Relaxed structures from a DFT study of interstitial Ni at the C core of the basal 90° Shockley partial in SiC (P63mc)

They can include metastable forms and reference structures, such as a clean host or a free molecule. Learned potentials proposed many of the starting structures, and made any amorphous part.

The defect in the dipole's cell (C448NiSi448, charge +1, net moment 1 μB), relaxed in r2SCAN:
897
Lattice="19.5527 -20.1928 -1.5565 17.7566 20.1928 1.5522 0 0 12.3107" pbc="T T T"
C 8.893 -5.507 -0.066
C 17.577 -17.965 -0.015
Si 19.364 -17.34 -0.01
C 19.453 -15.449 -0.011
Si 15.937 -14.795 -0.012
Si 21.239 -14.82 -0.012
C 15.97 -12.905 -0.012
C 21.283 -12.919 -0.014
Si 14.206 -12.276 -0.013
Si 19.51 -12.286 -0.013
Si 24.85 -12.302 -0.02
C 14.206 -10.402 -0.014
C 19.521 -10.395 -0.012
C 24.865 -10.395 -0.015
Si 12.43 -9.793 -0.015
Si 17.743 -9.765 -0.012
Si 23.083 -9.752 -0.013
Si 28.434 -9.756 -0.017
C 12.414 -7.918 -0.021
C 17.722 -7.873 -0.012
C 23.076 -7.843 -0.011
C 28.443 -7.83 -0.01
Si 8.886 -7.359 -0.037
Si 14.174 -7.286 -0.014
Si 19.491 -7.24 -0.011
Si 24.858 -7.195 -0.009
Si 30.235 -7.203 -0.018
C 14.135 -5.409 -0.011
C 19.438 -5.35 -0.009
C 24.83 -5.285 -0.004
C 30.261 -5.288 -0.022
Si 10.651 -4.895 -0.023
Si 5.407 -4.822 -0.024
Si 15.88 -4.751 -0.008
Si 21.203 -4.705 -0.01
Si 32.08 -4.689 -0.013
Si 26.619 -4.616 0.03
C 10.661 -3.062 -0.014
C 5.487 -2.925 -0.023
C 15.781 -2.859 -0.002
C 21.088 -2.81 -0.012
C 32.162 -2.783 -0.018
Si 3.776 -2.256 0.005
Si 14 -2.26 -0.001
Si 19.27 -2.198 -0.007
Si 24.643 -2.115 0.011
Si 30.374 -2.107 -0.03
C 13.799 -0.37 0.024
C 19.059 -0.313 -0.004
C 36.007 -0.304 -0.007
C 26.564 -2.683 0.09
C 4.005 -0.353 0.055
Si 12.015 0.222 0.059
Si 27.169 0.538 0.37
Si 9.465 0.157 1.152
C 8.086 -3.032 1.364
Si 25.079 0.535 1.403
Ni 7.338 1.075 1.366
C 9.005 2.153 1.406
C 20.225 -17.98 1.533
Si 22.026 -17.358 1.541
C 22.117 -15.464 1.529
C 16.805 -15.432 1.526
Si 18.581 -14.806 1.526
Si 23.913 -14.84 1.526
C 13.326 -12.883 1.527
C 18.623 -12.912 1.526
C 23.952 -12.934 1.522
Si 16.855 -12.281 1.525
Si 22.175 -12.29 1.525
C 11.55 -10.411 1.525
C 16.861 -10.398 1.525
C 22.191 -10.392 1.526
C 27.54 -10.405 1.522
Si 9.774 -9.81 1.522
Si 15.085 -9.778 1.526
Si 20.408 -9.76 1.527
Si 25.76 -9.75 1.524
C 9.767 -7.944 1.51
C 15.065 -7.894 1.524
C 20.392 -7.861 1.528
C 25.763 -7.83 1.528
Si 11.533 -7.33 1.524
Si 16.826 -7.257 1.527
Si 22.168 -7.223 1.528
Si 27.549 -7.185 1.534
C 6.259 -5.455 1.515
C 11.514 -5.468 1.526
C 16.775 -5.372 1.53
C 22.12 -5.33 1.53
C 27.557 -5.267 1.546
Si 8.037 -4.888 1.455
Si 13.25 -4.794 1.527
Si 18.53 -4.726 1.53
Si 23.893 -4.674 1.532
Si 29.384 -4.655 1.532
C 2.884 -2.874 1.54
C 13.18 -2.903 1.538
C 18.416 -2.833 1.533
C 23.777 -2.781 1.535
C 29.454 -2.758 1.532
Si 6.374 -2.404 1.527
Si 11.415 -2.329 1.52
Si 16.616 -2.218 1.54
Si 21.94 -2.174 1.532
Si 33.114 -2.173 1.526
C 21.694 -0.292 1.529
C 33.358 -0.281 1.499
Si 19.897 0.328 1.539
Si 35.156 0.336 1.523
Si 29.924 0.395 1.523
C 14.387 2.176 1.549
C 19.727 2.22 1.54
Si 10.784 2.761 1.518
Si 16.16 2.822 1.544
Si 21.471 2.865 1.539
Si 31.856 2.894 1.543
C 5.244 4.708 1.537
C 10.693 4.661 1.53
C 16.07 4.712 1.541
C 21.397 4.75 1.544
C 31.92 4.78 1.542
Si 7.051 5.323 1.509
Si 12.478 5.32 1.538
Si 17.842 5.355 1.541
Si 23.148 5.403 1.55
Si 28.426 5.457 1.547
C 7.077 7.236 1.526
C 12.446 7.229 1.539
C 17.799 7.25 1.542
C 23.119 7.283 1.546
C 28.426 7.322 1.541
Si 10.659 7.862 1.537
Si 16.015 7.87 1.542
Si 21.343 7.886 1.543
Si 26.651 7.914 1.547
C 10.659 9.776 1.541
C 16.007 9.765 1.542
C 21.329 9.765 1.541
C 26.645 9.776 1.537
Si 14.231 10.403 1.543
Si 19.558 10.394 1.542
Si 24.868 10.38 1.539
C 24.867 12.25 1.533
C 14.252 12.309 1.545
C 19.572 12.286 1.543
Si 16.04 12.929 1.545
Si 21.347 12.894 1.54
C 16.095 14.824 1.548
C 21.388 14.779 1.541
Si 17.889 15.447 1.548
Si 27.661 -2.092 1.606
C 11.183 -0.438 1.585
C 1.337 -0.318 1.55
C 16.397 -0.332 1.557
Si 3.132 0.304 1.574
Si 14.58 0.283 1.582
C 3.336 2.194 1.552
C 30.082 2.288 1.557
C 24.911 2.387 1.55
Si 5.137 2.822 1.554
Si 26.662 2.991 1.601
C 26.665 4.847 1.572
C 18.002 17.346 1.553
Si 16.251 17.993 1.551
C 28.155 -0.239 1.736
C 6.751 -0.628 1.93
C 8.303 -0.533 2.521
Si 8.835 -2.387 2.912
Si 8.885 -7.346 3.045
C 8.883 -5.482 3.02
Si 10.627 -4.843 3.049
Si 24.683 -2.119 3.043
C 24.411 -0.237 3
C 30.818 -0.249 3.014
Si 22.556 0.36 3.048
Si 7.957 2.786 3.025
C 7.953 4.671 3.033
C 17.571 -17.964 3.065
Si 19.359 -17.339 3.069
C 19.45 -15.447 3.066
Si 15.948 -14.781 3.066
Si 21.235 -14.818 3.066
C 15.977 -12.897 3.066
C 21.281 -12.918 3.064
Si 14.208 -12.278 3.067
Si 19.509 -12.285 3.065
Si 24.852 -12.303 3.059
C 14.208 -10.405 3.065
C 19.52 -10.395 3.066
C 24.867 -10.395 3.063
Si 12.433 -9.797 3.063
Si 17.741 -9.766 3.066
Si 23.083 -9.752 3.065
Si 28.434 -9.755 3.064
C 12.42 -7.928 3.058
C 17.721 -7.874 3.066
C 23.077 -7.843 3.067
C 28.442 -7.829 3.073
Si 14.176 -7.287 3.062
Si 19.49 -7.241 3.067
Si 24.859 -7.196 3.067
Si 30.235 -7.204 3.075
C 14.137 -5.409 3.063
C 19.436 -5.352 3.069
C 24.833 -5.288 3.068
C 30.263 -5.288 3.083
Si 5.406 -4.83 3.068
Si 15.879 -4.748 3.069
Si 21.201 -4.707 3.069
Si 32.087 -4.696 3.073
Si 26.622 -4.619 3.075
C 5.491 -2.952 3.077
C 10.592 -2.945 3.055
C 15.775 -2.854 3.076
C 21.082 -2.815 3.069
C 32.182 -2.802 3.077
C 26.572 -2.687 3.077
Si 3.777 -2.262 3.082
Si 13.988 -2.251 3.085
Si 19.267 -2.199 3.073
Si 30.411 -2.111 3.069
C 3.951 -0.359 3.115
C 13.704 -0.368 3.139
C 19.049 -0.315 3.071
C 35.996 -0.302 3.074
Si 0.493 0.321 3.094
Si 17.252 0.311 3.085
Si 32.56 0.361 3.051
C 6.043 2.134 3.075
C 11.669 2.116 3.088
C 17.073 2.204 3.081
C 22.355 2.247 3.08
C 32.709 2.255 3.075
C 27.526 2.377 3.147
Si 13.464 2.783 3.09
Si 18.829 2.843 3.078
Si 24.072 2.929 3.1
Si 34.481 2.872 3.075
Si 29.276 2.999 3.092
C 13.38 4.681 3.08
C 18.743 4.73 3.079
C 24.031 4.801 3.1
C 29.3 4.851 3.081
Si 9.77 5.292 3.066
Si 15.162 5.336 3.081
Si 20.503 5.373 3.081
Si 25.783 5.444 3.106
Si 31.069 5.436 3.08
C 9.761 7.214 3.074
C 15.124 7.239 3.081
C 20.464 7.262 3.081
C 25.77 7.311 3.09
Si 7.979 7.871 3.07
Si 13.337 7.863 3.081
Si 18.685 7.877 3.08
Si 23.995 7.902 3.084
Si 29.311 7.917 3.081
C 13.333 9.768 3.082
C 18.672 9.765 3.081
C 23.984 9.77 3.078
Si 11.555 10.422 3.081
Si 16.899 10.398 3.081
Si 22.212 10.388 3.079
C 11.569 12.345 3.084
C 16.918 12.297 3.083
C 22.218 12.27 3.079
Si 18.699 12.915 3.083
Si 23.992 12.864 3.072
Si 13.367 12.952 3.083
C 18.752 14.806 3.085
C 13.411 14.852 3.084
Si 20.535 15.42 3.084
Si 15.22 15.466 3.086
C 15.327 17.365 3.087
Si 18.904 17.976 3.094
Si 5.722 0.215 3.226
Si 11.831 0.215 3.188
Si 27.874 0.565 3.442
Si 8.348 0.213 4.335
C 8.062 -3.004 4.497
Si 29.968 0.54 4.471
C 8.8 2.085 4.516
C 20.225 -17.978 4.606
Si 22.027 -17.355 4.612
C 22.116 -15.462 4.603
C 16.803 -15.434 4.605
Si 18.58 -14.807 4.606
Si 23.913 -14.841 4.598
C 13.323 -12.89 4.606
C 18.622 -12.912 4.605
C 23.952 -12.934 4.597
Si 16.855 -12.28 4.605
Si 22.175 -12.29 4.602
C 11.551 -10.411 4.602
C 16.86 -10.397 4.605
C 22.191 -10.392 4.603
C 27.54 -10.406 4.599
Si 9.775 -9.811 4.598
Si 15.085 -9.776 4.604
Si 20.408 -9.759 4.604
Si 25.761 -9.748 4.602
C 9.768 -7.946 4.583
C 15.064 -7.892 4.603
C 20.394 -7.859 4.606
C 25.761 -7.827 4.607
Si 11.532 -7.327 4.589
Si 16.826 -7.257 4.605
Si 22.17 -7.22 4.606
Si 27.545 -7.175 4.612
C 6.26 -5.465 4.598
C 11.512 -5.461 4.582
C 16.774 -5.371 4.608
C 22.127 -5.324 4.607
C 27.535 -5.242 4.624
Si 8.024 -4.874 4.556
Si 13.254 -4.802 4.603
Si 18.529 -4.726 4.609
Si 23.904 -4.667 4.606
Si 29.339 -4.603 4.608
C 2.887 -2.869 4.622
C 13.188 -2.92 4.613
C 18.414 -2.834 4.612
C 23.811 -2.765 4.598
C 29.337 -2.63 4.604
Si 11.424 -2.369 4.629
Si 6.377 -2.308 4.615
Si 16.617 -2.218 4.616
Si 21.952 -2.172 4.601
Si 33.125 -2.174 4.608
C 1.35 -0.319 4.642
C 16.409 -0.332 4.622
C 21.695 -0.293 4.578
C 33.358 -0.282 4.606
Si 14.602 0.285 4.64
Si 19.895 0.328 4.6
Si 35.153 0.337 4.616
Si 25.119 0.387 4.599
C 3.359 2.188 4.637
C 14.402 2.179 4.623
C 19.722 2.22 4.615
C 24.958 2.285 4.631
C 30.14 2.391 4.62
Si 10.697 2.689 4.603
Si 5.188 2.791 4.644
Si 16.167 2.825 4.62
Si 21.464 2.865 4.616
Si 31.889 2.937 4.616
C 10.658 4.622 4.61
C 5.253 4.692 4.617
C 16.074 4.714 4.619
C 21.394 4.751 4.62
C 26.663 4.834 4.648
C 31.94 4.809 4.617
Si 7.057 5.313 4.598
Si 12.459 5.299 4.616
Si 17.844 5.357 4.619
Si 23.142 5.416 4.626
Si 28.426 5.447 4.63
C 7.079 7.231 4.606
C 12.437 7.217 4.617
C 17.801 7.251 4.619
C 23.115 7.291 4.623
C 28.426 7.315 4.622
Si 10.656 7.86 4.615
Si 16.016 7.871 4.619
Si 21.34 7.889 4.62
Si 26.652 7.913 4.625
C 10.659 9.775 4.618
C 16.008 9.765 4.62
C 21.328 9.767 4.619
C 26.644 9.774 4.615
Si 14.231 10.405 4.62
Si 19.557 10.394 4.62
Si 24.87 10.382 4.616
C 14.251 12.312 4.622
C 19.57 12.285 4.621
C 24.869 12.254 4.611
Si 16.04 12.93 4.622
Si 21.345 12.892 4.619
C 16.094 14.825 4.624
C 21.386 14.775 4.621
Si 17.889 15.449 4.625
C 18.001 17.348 4.631
Si 16.248 17.994 4.629
Si 27.38 -2.063 4.673
C 6.599 -0.404 4.729
Si 3.16 0.297 4.675
Si 26.669 2.973 4.674
C 11.028 -0.537 4.838
C 26.894 -0.232 4.798
C 9.491 -0.555 5.535
Si 8.98 -2.389 5.977
C 17.575 -17.965 6.14
Si 19.363 -17.339 6.145
C 19.452 -15.448 6.144
Si 15.937 -14.795 6.143
Si 21.237 -14.819 6.143
C 15.97 -12.905 6.143
C 21.282 -12.918 6.141
Si 14.205 -12.276 6.143
Si 19.51 -12.285 6.142
Si 24.852 -12.303 6.135
C 14.205 -10.402 6.142
C 19.521 -10.394 6.143
C 24.866 -10.395 6.14
Si 12.43 -9.793 6.14
Si 17.742 -9.765 6.143
Si 23.083 -9.752 6.142
Si 28.435 -9.756 6.139
C 12.414 -7.918 6.135
C 17.722 -7.873 6.144
C 23.077 -7.843 6.145
C 28.443 -7.829 6.145
Si 8.885 -7.357 6.119
Si 14.174 -7.285 6.142
Si 19.491 -7.24 6.145
Si 24.858 -7.195 6.146
Si 30.235 -7.203 6.137
C 8.892 -5.505 6.091
C 14.133 -5.407 6.145
C 19.438 -5.35 6.146
C 30.261 -5.287 6.133
Si 10.649 -4.891 6.136
Si 5.407 -4.819 6.134
Si 15.878 -4.75 6.148
Si 21.203 -4.705 6.145
Si 32.08 -4.689 6.143
C 10.657 -3.059 6.146
C 5.489 -2.93 6.137
C 21.088 -2.81 6.143
C 32.162 -2.783 6.138
Si 19.27 -2.198 6.148
Si 30.373 -2.107 6.125
C 24.234 -0.261 6.102
C 36.005 -0.304 6.149
C 30.64 -0.216 6.078
Si 22.491 0.351 6.128
Si 32.492 0.371 6.123
C 11.694 2.121 6.143
Si 7.952 2.731 6.101
C 7.957 4.65 6.127
Si 9.762 5.289 6.145
Si 7.979 7.871 6.147
C 24.83 -5.285 6.151
Si 26.619 -4.616 6.185
C 15.778 -2.858 6.155
C 26.564 -2.683 6.246
Si 13.996 -2.256 6.158
Si 3.787 -2.243 6.165
Si 24.643 -2.115 6.166
C 13.789 -0.367 6.181
C 4.049 -0.346 6.228
C 19.059 -0.313 6.151
Si 11.999 0.227 6.227
Si 0.488 0.323 6.167
Si 17.247 0.311 6.164
C 6.096 2.144 6.189
C 17.071 2.203 6.161
C 22.346 2.246 6.15
C 32.696 2.256 6.154
C 27.514 2.354 6.226
Si 13.473 2.795 6.153
Si 18.829 2.841 6.157
Si 24.066 2.934 6.153
Si 29.267 2.947 6.174
Si 34.476 2.869 6.157
C 13.385 4.688 6.155
C 18.743 4.729 6.158
C 24.028 4.803 6.158
C 29.293 4.82 6.167
Si 15.165 5.339 6.156
Si 20.503 5.372 6.159
Si 25.783 5.442 6.18
Si 31.062 5.425 6.159
C 9.759 7.213 6.151
C 15.125 7.24 6.157
C 20.464 7.262 6.159
C 25.77 7.309 6.166
Si 13.337 7.862 6.155
Si 18.685 7.877 6.159
Si 23.995 7.902 6.162
Si 29.311 7.918 6.158
C 13.335 9.766 6.157
C 18.672 9.765 6.159
C 23.984 9.769 6.156
Si 11.557 10.417 6.158
Si 16.899 10.398 6.159
Si 22.212 10.387 6.157
C 11.575 12.333 6.162
C 16.918 12.297 6.161
C 22.218 12.269 6.157
Si 13.369 12.949 6.163
Si 18.699 12.916 6.16
Si 23.993 12.86 6.152
C 13.417 14.848 6.166
C 18.752 14.807 6.163
Si 20.536 15.424 6.163
Si 15.223 15.465 6.165
C 15.333 17.364 6.168
Si 18.907 17.977 6.175
Si 5.927 0.246 6.299
Si 27.169 0.538 6.525
Si 9.416 0.204 7.366
C 8.073 -3.029 7.518
Si 8.031 -4.881 7.612
Si 25.079 0.535 7.558
C 8.971 2.097 7.569
C 20.227 -17.979 7.686
Si 22.03 -17.356 7.686
C 22.116 -15.462 7.683
C 16.805 -15.432 7.681
Si 18.581 -14.806 7.681
Si 23.912 -14.841 7.672
C 13.326 -12.883 7.682
C 18.623 -12.911 7.681
C 23.952 -12.934 7.675
Si 16.855 -12.281 7.681
Si 22.175 -12.29 7.679
C 11.55 -10.411 7.68
C 16.861 -10.398 7.681
C 22.191 -10.392 7.681
C 27.541 -10.404 7.677
Si 9.774 -9.81 7.677
Si 15.085 -9.777 7.681
Si 20.408 -9.759 7.682
Si 25.761 -9.749 7.679
C 9.767 -7.944 7.665
C 15.065 -7.894 7.679
C 20.392 -7.861 7.683
C 25.763 -7.829 7.684
Si 11.532 -7.329 7.68
Si 16.826 -7.257 7.683
Si 22.168 -7.223 7.684
Si 27.549 -7.185 7.689
C 6.258 -5.459 7.669
C 11.512 -5.466 7.683
C 16.775 -5.372 7.685
C 22.12 -5.33 7.685
C 27.557 -5.266 7.701
Si 13.246 -4.79 7.683
Si 18.53 -4.726 7.685
Si 23.893 -4.674 7.688
Si 29.384 -4.654 7.687
C 2.885 -2.873 7.694
C 13.172 -2.898 7.696
C 18.416 -2.833 7.688
C 23.777 -2.781 7.69
C 29.454 -2.758 7.687
Si 6.373 -2.363 7.679
Si 11.403 -2.314 7.681
Si 16.616 -2.217 7.695
Si 21.941 -2.174 7.687
Si 33.114 -2.173 7.681
C 11.163 -0.422 7.75
C 1.337 -0.317 7.704
C 16.397 -0.331 7.711
C 21.694 -0.292 7.684
C 33.356 -0.281 7.654
Si 3.139 0.303 7.718
Si 14.579 0.284 7.736
Si 19.897 0.328 7.694
Si 35.154 0.337 7.677
Si 29.924 0.395 7.678
C 3.348 2.196 7.705
C 14.387 2.177 7.703
C 19.727 2.221 7.696
C 30.082 2.288 7.713
C 24.911 2.387 7.706
Si 5.173 2.805 7.697
Si 10.759 2.761 7.67
Si 16.16 2.822 7.699
Si 21.471 2.865 7.694
Si 31.855 2.894 7.698
C 5.246 4.703 7.691
C 10.69 4.662 7.685
C 16.07 4.712 7.696
C 21.397 4.75 7.699
C 26.665 4.847 7.728
C 31.92 4.78 7.697
Si 7.054 5.317 7.663
Si 12.474 5.319 7.694
Si 17.841 5.355 7.696
Si 23.148 5.403 7.705
Si 28.426 5.457 7.702
C 7.077 7.235 7.681
C 12.445 7.228 7.695
C 17.799 7.251 7.697
C 23.119 7.283 7.701
C 28.426 7.322 7.697
Si 10.657 7.858 7.692
Si 16.015 7.87 7.697
Si 21.343 7.886 7.698
Si 26.651 7.914 7.702
C 10.659 9.774 7.696
C 16.008 9.765 7.698
C 21.329 9.765 7.696
C 26.645 9.776 7.692
Si 14.231 10.403 7.698
Si 19.558 10.394 7.697
Si 24.869 10.38 7.694
C 24.868 12.249 7.689
C 14.251 12.309 7.701
C 19.572 12.286 7.698
Si 16.04 12.929 7.7
Si 21.347 12.894 7.696
C 16.095 14.823 7.703
C 21.389 14.778 7.697
Si 17.889 15.447 7.703
C 18.001 17.345 7.709
Si 16.251 17.993 7.706
Si 27.661 -2.092 7.762
Si 26.662 2.991 7.756
C 6.748 -0.525 7.91
C 28.155 -0.239 7.892
C 8.277 -0.525 8.628
Si 8.812 -2.361 9.059
Si 7.944 2.726 9.113
C 17.571 -17.964 9.22
Si 19.359 -17.339 9.222
C 19.45 -15.447 9.221
Si 15.948 -14.781 9.221
Si 21.236 -14.818 9.22
C 15.977 -12.897 9.221
C 21.281 -12.918 9.219
Si 14.208 -12.278 9.222
Si 19.509 -12.285 9.22
Si 24.852 -12.303 9.211
C 14.208 -10.405 9.22
C 19.52 -10.395 9.221
C 24.867 -10.395 9.218
Si 12.433 -9.797 9.218
Si 17.742 -9.766 9.221
Si 23.083 -9.752 9.22
Si 28.434 -9.755 9.218
C 12.421 -7.928 9.213
C 17.721 -7.874 9.222
C 23.077 -7.843 9.222
C 28.442 -7.829 9.228
Si 8.884 -7.345 9.199
Si 14.176 -7.287 9.216
Si 19.49 -7.241 9.222
Si 24.859 -7.196 9.223
Si 30.235 -7.204 9.23
C 8.88 -5.482 9.174
C 14.137 -5.409 9.217
C 19.437 -5.352 9.225
C 24.833 -5.288 9.223
C 30.262 -5.288 9.238
Si 5.407 -4.826 9.216
Si 10.621 -4.837 9.202
Si 15.879 -4.748 9.224
Si 21.201 -4.707 9.224
Si 32.087 -4.696 9.228
Si 26.622 -4.619 9.23
C 5.491 -2.946 9.222
C 10.577 -2.939 9.21
C 15.776 -2.854 9.231
C 21.082 -2.815 9.225
C 32.182 -2.802 9.233
C 26.572 -2.687 9.233
Si 3.779 -2.254 9.23
Si 13.989 -2.25 9.238
Si 19.267 -2.199 9.228
Si 24.683 -2.119 9.199
Si 30.411 -2.111 9.224
C 19.05 -0.315 9.226
C 35.994 -0.302 9.228
C 24.411 -0.237 9.155
C 30.818 -0.249 9.169
Si 0.489 0.322 9.242
Si 17.253 0.311 9.239
Si 22.556 0.36 9.203
Si 32.56 0.361 9.206
C 6.067 2.131 9.217
C 11.67 2.119 9.239
C 17.074 2.204 9.235
C 22.355 2.247 9.235
C 32.708 2.255 9.231
Si 13.463 2.784 9.242
Si 18.829 2.844 9.233
Si 34.481 2.872 9.23
Si 29.276 2.999 9.247
C 7.954 4.646 9.179
C 13.38 4.682 9.234
C 18.743 4.73 9.235
C 29.3 4.851 9.237
Si 9.762 5.285 9.218
Si 15.162 5.336 9.236
Si 20.503 5.373 9.236
Si 31.069 5.436 9.236
C 9.759 7.211 9.23
C 15.124 7.239 9.236
C 20.464 7.262 9.236
C 25.77 7.311 9.245
Si 7.98 7.872 9.222
Si 13.336 7.863 9.235
Si 18.685 7.878 9.236
Si 23.995 7.902 9.24
Si 29.31 7.917 9.236
C 13.333 9.768 9.237
C 18.673 9.765 9.236
C 23.984 9.769 9.234
Si 11.555 10.422 9.235
Si 16.899 10.399 9.236
Si 22.212 10.388 9.235
C 11.569 12.345 9.239
C 16.919 12.297 9.238
C 22.218 12.269 9.234
Si 18.699 12.915 9.238
Si 23.991 12.863 9.227
Si 13.367 12.952 9.238
C 18.752 14.806 9.24
C 13.411 14.852 9.239
Si 20.536 15.423 9.238
Si 15.22 15.466 9.241
C 15.326 17.365 9.242
Si 18.905 17.977 9.247
C 3.963 -0.351 9.258
C 13.709 -0.367 9.293
Si 5.753 0.239 9.273
Si 11.838 0.217 9.338
C 27.526 2.377 9.303
Si 24.071 2.929 9.255
C 24.031 4.801 9.255
Si 25.783 5.444 9.261
Si 27.874 0.564 9.597
Si 8.34 0.215 10.445
C 8.057 -3.009 10.649
Si 29.968 0.54 10.627
C 8.804 2.087 10.64
Si 23.912 -14.839 10.749
C 9.768 -7.947 10.737
Si 11.532 -7.327 10.742
C 11.512 -5.461 10.734
Si 8.022 -4.875 10.709
C 21.695 -0.293 10.734
Si 10.702 2.689 10.749
Si 7.059 5.314 10.732
C 20.225 -17.978 10.76
Si 22.024 -17.354 10.761
C 22.117 -15.462 10.757
C 16.803 -15.434 10.76
Si 18.58 -14.808 10.761
C 13.323 -12.89 10.761
C 18.623 -12.912 10.76
C 23.953 -12.934 10.751
Si 16.856 -12.281 10.761
Si 22.175 -12.29 10.757
C 11.551 -10.411 10.757
C 16.861 -10.398 10.761
C 22.191 -10.392 10.759
C 27.539 -10.406 10.754
Si 9.775 -9.811 10.752
Si 15.085 -9.776 10.759
Si 20.408 -9.759 10.76
Si 25.76 -9.749 10.757
C 15.064 -7.892 10.758
C 20.394 -7.859 10.761
C 25.761 -7.828 10.762
Si 16.826 -7.257 10.76
Si 22.17 -7.221 10.761
Si 27.545 -7.176 10.767
C 6.257 -5.463 10.75
C 16.775 -5.372 10.762
C 22.127 -5.324 10.763
C 27.535 -5.243 10.78
Si 13.255 -4.803 10.756
Si 18.529 -4.726 10.764
Si 23.904 -4.667 10.761
Si 29.339 -4.603 10.763
C 2.886 -2.869 10.771
C 13.191 -2.923 10.765
C 18.415 -2.834 10.766
C 23.811 -2.765 10.753
C 29.337 -2.63 10.76
Si 11.428 -2.373 10.775
Si 6.372 -2.317 10.752
Si 16.618 -2.218 10.77
Si 21.952 -2.172 10.757
Si 33.125 -2.174 10.763
Si 27.379 -2.063 10.828
C 6.582 -0.418 10.805
C 1.343 -0.318 10.789
C 16.413 -0.332 10.777
C 33.358 -0.282 10.761
Si 3.144 0.302 10.797
Si 14.608 0.286 10.792
Si 19.895 0.328 10.756
Si 35.153 0.337 10.771
Si 25.119 0.387 10.754
C 3.363 2.191 10.786
C 14.404 2.179 10.776
C 19.722 2.22 10.77
C 24.958 2.285 10.787
C 30.14 2.39 10.776
Si 5.191 2.801 10.755
Si 16.168 2.825 10.774
Si 21.464 2.865 10.771
Si 31.889 2.937 10.772
Si 26.668 2.973 10.83
C 10.658 4.622 10.765
C 5.254 4.696 10.767
C 16.075 4.714 10.773
C 21.394 4.751 10.775
C 26.663 4.833 10.803
C 31.94 4.809 10.773
Si 12.46 5.299 10.77
Si 17.844 5.357 10.774
Si 23.142 5.416 10.781
Si 28.426 5.447 10.785
C 7.079 7.232 10.756
C 12.437 7.217 10.772
C 17.801 7.252 10.775
C 23.115 7.29 10.778
C 28.426 7.315 10.777
Si 10.656 7.86 10.768
Si 16.016 7.871 10.774
Si 21.34 7.889 10.776
Si 26.652 7.913 10.78
C 10.659 9.775 10.773
C 16.008 9.765 10.775
C 21.328 9.767 10.774
C 26.644 9.774 10.77
Si 14.231 10.406 10.775
Si 19.557 10.395 10.775
Si 24.87 10.382 10.771
C 14.251 12.312 10.777
C 19.571 12.285 10.776
C 24.868 12.254 10.766
Si 16.04 12.93 10.777
Si 21.346 12.893 10.773
C 16.094 14.824 10.779
C 21.387 14.776 10.774
Si 17.888 15.448 10.779
C 18 17.348 10.785
Si 16.248 17.994 10.783
C 11.044 -0.542 10.98
C 26.894 -0.232 10.953
C 9.512 -0.561 11.638
Si 8.984 -2.4 12.118
C 30.641 -0.216 12.234
Si 7.996 2.791 12.185
C 24.234 -0.261 12.258
Si 0.489 0.323 12.321
Si 5.791 0.252 12.278
Si 17.247 0.311 12.32
Si 22.491 0.351 12.283
Si 32.493 0.371 12.279
C 11.698 2.117 12.295
C 6.068 2.168 12.331
C 17.071 2.203 12.316
C 22.346 2.246 12.306
C 32.697 2.256 12.309
Si 13.478 2.796 12.306
Si 18.829 2.841 12.313
Si 24.066 2.934 12.309
Si 29.267 2.947 12.33
Si 34.477 2.868 12.312
C 7.958 4.674 12.274
C 13.386 4.688 12.31
C 18.743 4.729 12.313
C 24.028 4.803 12.313
C 29.293 4.82 12.323
Si 9.772 5.297 12.298
Si 15.166 5.34 12.31
Si 20.503 5.372 12.315
Si 25.783 5.442 12.335
Si 31.062 5.425 12.314
C 9.762 7.217 12.307
C 15.125 7.24 12.312
C 20.464 7.262 12.315
C 25.77 7.31 12.321
Si 7.979 7.871 12.3
Si 13.338 7.862 12.31
Si 18.685 7.877 12.314
Si 23.994 7.902 12.317
Si 29.311 7.918 12.314
C 13.335 9.766 12.312
C 18.672 9.765 12.314
C 23.984 9.769 12.311
Si 11.557 10.418 12.313
Si 16.899 10.398 12.314
Si 22.212 10.387 12.312
C 11.575 12.333 12.317
C 16.918 12.297 12.316
C 22.217 12.269 12.312
Si 13.369 12.949 12.318
Si 18.699 12.916 12.315
Si 23.992 12.861 12.306
C 13.417 14.848 12.321
C 18.751 14.808 12.317
Si 20.535 15.423 12.315
Si 15.223 15.465 12.32
C 15.333 17.364 12.323
Si 18.904 17.976 12.326
C 27.514 2.354 12.381
